Relaxed structures: P3121 AlAsO4(0001) on P-3m1 ZrS2(0001)

4 cells of AlAsO4(0001) on 7 of ZrS2(0001), with [2-1-10] along [5-4-10]; the film is strained by −1.9% and −1.9% in the plane and +1.2% along its normal. The learned potential PET-MAD placed the film on the substrate, for up to three pairs of terminations. DFT then relaxed up to 6 Å on each side of the interface, with the rest of the substrate held and the rest of the film rigid, and the same atoms of each slab alone.

The interface (20 Al, 20 As, 80 O, 56 S and 28 Zr atoms), relaxed in r2SCAN+rVV10:
204
Lattice="-1.8389 9.5554 0 -7.3558 -6.3703 0 0 0 53.76" pbc="T T F"
S -7.357 -2.131 6.571
S -3.679 -2.131 6.571
S -5.518 1.054 6.571
S -1.84 1.054 6.571
S -7.357 4.239 6.571
S -3.679 4.239 6.571
S -1.84 7.425 6.571
Zr -5.521 -3.198 8.009
Zr -7.359 -0.012 8.009
Zr -3.682 -0.012 8.009
Zr -5.521 3.173 8.009
Zr -1.843 3.173 8.009
Zr -3.682 6.358 8.009
Zr -1.843 9.543 8.009
S -7.356 -4.251 9.443
S -5.517 -1.066 9.443
S -1.839 -1.066 9.443
S -7.356 2.119 9.443
S -3.678 2.119 9.443
S -5.517 5.305 9.443
S -1.839 5.305 9.443
S -7.356 -2.123 12.365
S -3.678 -2.123 12.365
S -5.517 1.062 12.365
S -1.839 1.062 12.365
S -7.356 4.247 12.365
S -3.678 4.247 12.365
S -1.839 7.432 12.365
Zr -5.517 -3.185 13.805
Zr -7.356 0 13.805
Zr -3.678 0 13.805
Zr 0 0 13.805
Zr -5.517 3.185 13.805
Zr -1.839 3.185 13.805
Zr -3.678 6.37 13.805
S -7.356 -4.247 15.246
S -5.517 -1.062 15.246
S -1.839 -1.062 15.246
S -7.356 2.123 15.246
S -3.678 2.123 15.246
S -5.517 5.309 15.246
S -1.839 5.309 15.246
S -7.356 -2.123 18.221
S -3.678 -2.123 18.221
S -5.517 1.062 18.221
S -1.839 1.062 18.221
S -7.356 4.247 18.221
S -3.678 4.247 18.221
S -1.839 7.432 18.221
Zr -5.517 -3.185 19.662
Zr -7.356 0 19.662
Zr -3.678 0 19.662
Zr 0 0 19.662
Zr -5.517 3.185 19.662
Zr -1.839 3.185 19.662
Zr -3.678 6.37 19.662
S -7.356 -4.247 21.103
S -5.517 -1.062 21.103
S -1.839 -1.062 21.103
S -7.356 2.123 21.103
S -3.678 2.123 21.103
S -5.517 5.309 21.103
S -1.839 5.309 21.103
S -3.691 -2.144 24.042
S -1.864 1.045 24.041
S -7.366 4.242 24.029
S -3.702 4.245 24.03
S -7.396 -2.096 24.059
S -5.549 0.998 24.062
S -1.808 7.417 24.063
Zr -5.577 -3.172 25.432
Zr -5.53 3.118 25.418
Zr -3.645 6.387 25.448
Zr -3.679 -0.029 25.517
Zr -0.018 0.005 25.489
Zr -1.877 3.167 25.49
Zr -7.37 -0.018 25.608
S -7.384 -4.249 26.899
S -1.834 -1.079 26.917
S -3.707 2.109 26.912
S -7.346 2.154 26.929
S -5.535 5.289 26.885
S -1.896 5.285 26.947
S -5.513 -1.113 26.955
O -5.562 -4.42 29.316
O -3.28 -2.444 29.29
Al -5.614 5.336 29.326
O -4.507 3.922 29.409
O -7.554 0.201 29.524
O -8.652 2.766 29.835
O -5.497 1.668 30.395
As -6.403 -5.282 30.493
Al -7.281 1.746 30.509
As -4.282 2.819 30.698
As -7.721 -0.84 30.841
O -1.447 4.301 30.752
O -2.79 2.074 30.863
As -3.018 -2.348 30.969
O -5.534 5.631 31.145
O -3.219 7.146 31.253
O -7.439 -4.388 31.406
O -6.22 -1.311 31.414
O -7.068 3.521 31.523
O -3.605 -1.074 31.879
O -7.992 0.654 31.9
Al -1.595 2.672 32.122
O -4.37 3.583 32.204
Al -5.146 -0.624 32.63
Al -5.89 4.348 32.668
Al -2.219 7.371 32.67
O -5.244 1.035 33.177
O -4.278 -3.624 33.347
O -1.377 4.053 33.276
O -2.264 8.964 33.298
O -1.881 1.566 33.643
O -2.744 6.301 33.907
O -5.587 -1.418 34.126
O -6.409 3.332 34.065
As -1.358 0.201 34.465
As -5.963 1.79 34.514
As -2.222 4.824 34.496
As -5.099 -2.935 34.601
O -6.39 -3.879 34.999
O -2.712 -0.694 34.999
O -7.309 0.899 34.999
O -3.631 4.084 34.999
O -4.042 -2.916 35.863
O -0.364 0.269 35.863
O -4.962 1.862 35.863
O -1.284 5.047 35.863
Al -6.606 -4.883 36.418
Al -2.928 -1.698 36.418
Al -7.526 -0.105 36.418
Al -3.848 3.08 36.418
O -6.063 -0.869 36.981
O -2.385 2.316 36.981
O -6.983 3.908 36.981
O -3.305 7.093 36.981
O -7.179 -3.961 37.799
O -3.501 -0.776 37.799
O -8.098 0.816 37.799
O -4.421 4.002 37.799
As -5.081 -0.498 38.299
As -1.403 2.687 38.299
As -6 4.279 38.299
As -2.322 7.465 38.299
O -4.281 -3.671 38.777
O -0.603 -0.486 38.777
O -5.201 1.107 38.777
O -1.523 4.292 38.777
O -5.537 -1.406 39.644
O -1.859 1.779 39.644
O -6.456 3.372 39.644
O -2.778 6.557 39.644
Al -5.043 -2.982 40.197
Al -1.365 0.203 40.197
Al -5.962 1.796 40.197
Al -2.284 4.981 40.197
O -6.435 -3.868 40.758
O -2.757 -0.683 40.758
O -7.354 0.909 40.758
O -3.676 4.095 40.758
O -3.961 -2.946 41.58
O -0.283 0.239 41.58
O -4.88 1.832 41.58
O -1.202 5.017 41.58
As -6.606 -4.903 42.078
As -2.929 -1.718 42.078
As -7.526 -0.125 42.078
As -3.848 3.06 42.078
O -3.345 7.091 42.544
O -6.064 -0.746 42.594
O -2.382 2.439 42.595
O -7.023 3.901 42.55
O -7.112 -4.053 43.42
O -3.422 -0.865 43.419
O -8.167 0.661 43.426
O -4.485 3.843 43.425
Al -5.002 -0.51 43.965
Al -1.333 2.682 43.967
Al -6.129 4.069 44.056
Al -2.454 7.263 44.053
O -4.582 -3.965 44.79
O -0.918 -0.775 44.804
O -4.801 1.061 44.797
O -1.139 4.253 44.793
O -6.775 2.867 45.189
O -3.095 6.053 45.181
O -5.547 -1.531 45.269
O -1.879 1.658 45.264
As -6.149 1.514 45.911
As -2.473 4.701 45.917
O -7.26 0.282 46.08
O -3.584 3.478 46.096
As -4.895 -3.012 46.157
Al -7.201 -1.563 46.176
As -1.22 0.184 46.169
Al -3.525 1.628 46.182
O -6.471 -3.068 46.822
O -2.79 0.132 46.843
O -7.306 -5.989 47.125
O -3.633 -2.822 47.123
O -5.078 1.689 47.183
O -1.399 4.879 47.18

The strained slab of P3121 AlAsO4(0001) alone (20 Al, 20 As and 80 O atoms), relaxed in r2SCAN+rVV10:
120
Lattice="-1.8389 9.5554 0 -7.3558 -6.3703 0 0 0 32" pbc="T T F"
O -3.229 -2.527 7.031
O -5.503 -4.417 7.059
O -4.544 3.892 7.174
O -7.552 0.153 7.307
Al -5.593 5.305 7.254
O -8.581 2.758 7.564
As -6.367 -5.289 8.228
O -5.489 1.633 8.194
Al -7.27 1.704 8.252
As -4.284 2.791 8.475
As -7.713 -0.862 8.635
O -2.787 2.065 8.634
O -1.464 4.296 8.595
As -2.96 -2.308 8.708
O -5.439 5.668 8.993
O -3.165 7.242 8.999
O -7.439 -4.404 9.107
O -6.221 -1.348 9.217
O -7.034 3.561 9.286
O -3.603 -1.046 9.595
O -7.965 0.65 9.681
Al -1.576 2.672 9.878
O -4.369 3.567 9.975
Al -5.133 -0.629 10.401
Al -2.187 7.371 10.449
Al -5.875 4.344 10.473
O -5.235 1.025 10.97
O -4.297 -3.631 11.143
O -1.348 4.002 11.102
O -2.234 8.942 11.121
O -1.876 1.533 11.387
O -2.742 6.259 11.633
O -6.409 3.32 11.846
O -5.569 -1.408 11.909
As -1.356 0.195 12.251
As -5.962 1.781 12.301
As -2.216 4.806 12.279
As -5.107 -2.93 12.393
O -6.398 -3.872 12.791
O -2.72 -0.686 12.791
O -7.317 0.906 12.791
O -3.64 4.091 12.791
O -4.051 -2.909 13.655
O -0.373 0.276 13.655
O -4.97 1.869 13.655
O -1.292 5.054 13.655
Al -6.615 -4.876 14.21
Al -2.937 -1.691 14.21
Al -7.534 -0.098 14.21
Al -3.856 3.087 14.21
O -6.072 -0.862 14.773
O -2.394 2.323 14.773
O -6.991 3.916 14.773
O -3.313 7.101 14.773
O -7.187 -3.954 15.591
O -3.51 -0.769 15.591
O -8.107 0.824 15.591
O -4.429 4.009 15.591
As -5.089 -0.491 16.091
As -1.411 2.694 16.091
As -6.009 4.287 16.091
As -2.331 7.472 16.091
O -4.29 -3.664 16.569
O -0.612 -0.479 16.569
O -5.209 1.114 16.569
O -1.531 4.299 16.569
O -5.545 -1.399 17.436
O -1.867 1.786 17.436
O -6.465 3.379 17.436
O -2.787 6.564 17.436
Al -5.051 -2.975 17.988
Al -1.373 0.21 17.988
Al -5.971 1.803 17.988
Al -2.293 4.988 17.988
O -6.443 -3.861 18.55
O -2.765 -0.676 18.55
O -7.363 0.917 18.55
O -3.685 4.102 18.55
O -3.969 -2.939 19.372
O -0.291 0.246 19.372
O -4.889 1.839 19.372
O -1.211 5.024 19.372
As -6.615 -4.896 19.87
As -2.937 -1.711 19.87
As -7.534 -0.118 19.87
As -3.857 3.067 19.87
O -7.031 3.908 20.342
O -3.353 7.098 20.336
O -6.072 -0.739 20.387
O -2.391 2.446 20.387
O -7.12 -4.046 21.212
O -3.43 -0.858 21.211
O -8.175 0.668 21.218
O -4.493 3.851 21.218
Al -5.011 -0.502 21.757
Al -1.341 2.689 21.759
Al -6.137 4.076 21.848
Al -2.463 7.271 21.845
O -4.591 -3.958 22.582
O -0.926 -0.768 22.596
O -4.809 1.068 22.59
O -1.147 4.26 22.585
O -6.784 2.875 22.981
O -3.104 6.06 22.973
O -5.555 -1.524 23.061
O -1.888 1.665 23.056
As -6.157 1.521 23.703
As -2.482 4.708 23.709
As -4.903 -3.005 23.949
O -7.268 0.289 23.872
O -3.592 3.485 23.888
Al -7.209 -1.556 23.968
As -1.228 0.191 23.961
Al -3.533 1.635 23.974
O -6.48 -3.061 24.614
O -2.798 0.139 24.635
O -7.314 -5.982 24.917
O -3.641 -2.815 24.915
O -5.086 1.696 24.975
O -1.408 4.886 24.972
